Relaxed point defects in Ta3Zn2N (P4132)

Each is one defect in a periodic cell, named by the atoms that it adds and removes. Nearby atoms may have rearranged, and its site needn't be the most stable one. Unless it was free, the lattice is the bulk crystal's, which may come from another functional.

One interstitial He atom (HeN8Ta24Zn16), relaxed in r2SCAN with the lattice free:
49
Lattice="-6.953 -0.0032 -6.9668 6.9591 -0.0025 -6.9729 6.9557 -6.99 -0.0059" pbc="T T T"
Zn 5.755 -4.715 -12.697
Ta 3.805 -2.61 -11.901
Zn 1.259 -1.247 -11.69
N 2.636 -4.35 -11.324
Ta -1.398 -0.261 -11.304
Ta 7.854 -5.52 -10.737
Ta 4.393 -4.919 -10.18
Zn 2.995 -0.483 -9.944
N 6.117 -6.092 -9.558
Ta 2.055 -3.172 -9.597
Zn -2.207 -2.225 -9.183
Zn 4.754 -2.189 -9.233
Ta 0.324 -0.861 -9.005
Ta -0.272 -4.348 -8.409
Ta 6.668 -4.333 -8.404
Zn 2.247 -5.74 -8.2
Zn 9.234 -5.708 -8.227
Ta 4.945 -6.651 -7.814
Ta 11.897 -6.65 -7.841
N 0.898 -2.608 -7.841
N 7.846 -2.6 -7.837
Zn 3.954 -3.971 -7.683
Ta -4.325 -1.432 -7.258
Ta 2.642 -1.434 -7.266
Ta -0.84 -2.036 -6.664
Ta 6.11 -1.997 -6.664
Zn 7.591 -6.568 -6.504
Zn 0.511 -6.467 -6.455
Ta 1.477 -3.786 -6.096
Ta 8.427 -3.773 -6.103
N -2.565 -0.872 -6.091
N 4.387 -0.802 -6.095
Zn 6 -4.934 -5.77
He 4.3 -3.939 -5.627
Ta 3.159 -6.19 -5.504
Ta 10.177 -6.081 -5.525
Ta 3.75 -2.448 -4.843
Zn 1.252 -1.234 -4.697
N 2.666 -4.356 -4.379
Ta -1.416 -0.281 -4.342
Zn -0.474 -2.982 -3.979
Zn 6.451 -2.992 -4.001
Ta 7.86 -5.529 -3.777
Ta 4.359 -4.938 -3.156
Zn 3.008 -0.448 -2.958
N 6.109 -6.091 -2.608
Ta 2.053 -3.164 -2.613
Ta 0.318 -0.841 -2.023
Zn 4.001 -3.97 -0.492

One N vacancy (N7Ta24Zn16), relaxed in r2SCAN:
47
Lattice="-6.9492 -6.9492 0 0 6.9492 6.9492 -6.9492 0 -6.9492" pbc="T T T"
Zn -13.396 -6.447 -6.447
Ta -10.135 -2.644 -4.919
Ta -8.384 -0.303 -4.343
Zn -7.436 -2.981 -3.968
Ta -6.043 1.448 -3.768
Ta -9.593 -4.919 -3.186
Zn -10.917 -0.487 -2.981
Zn -3.969 -0.484 -2.987
Ta -11.868 -3.186 -2.644
N -7.817 0.876 -2.611
Zn -9.188 -2.239 -2.239
Ta -6.649 -0.859 -2.038
Ta -7.252 -4.343 -1.434
Ta -7.265 2.606 -1.421
Zn -4.717 1.25 -1.253
N -6.073 -2.611 -0.868
Ta -8.987 0.3 -0.859
Ta -2.038 0.301 -0.878
N -6.076 4.336 -0.87
Zn -9.93 -3.968 -0.487
Zn -9.936 2.98 -0.484
Ta -11.292 -1.434 -0.303
Ta -4.343 -1.421 -0.316
Ta -7.809 -2.038 0.3
Ta -7.827 4.911 0.301
Zn -6.448 0.501 0.501
Ta -5.501 -3.768 0.906
N -9.56 -0.868 0.876
N -2.614 -0.87 0.874
Ta -5.51 3.177 0.866
Zn -8.202 2.232 1.25
Zn -1.25 2.231 1.243
Ta -10.717 0.906 1.448
Ta -3.772 0.866 1.439
Ta -3.176 4.346 2.035
Zn -5.7 -1.253 2.232
Zn -5.706 5.699 2.231
Ta -8.371 -0.316 2.606
N -4.343 2.606 2.606
Zn -7.434 -2.987 2.98
Ta -6.084 1.439 3.177
Ta -2.603 2.035 3.773
N -7.819 0.874 4.336
Ta -4.914 3.773 4.346
Zn -2.239 4.711 4.711
Ta -6.649 -0.878 4.911
Zn -4.718 1.243 5.699
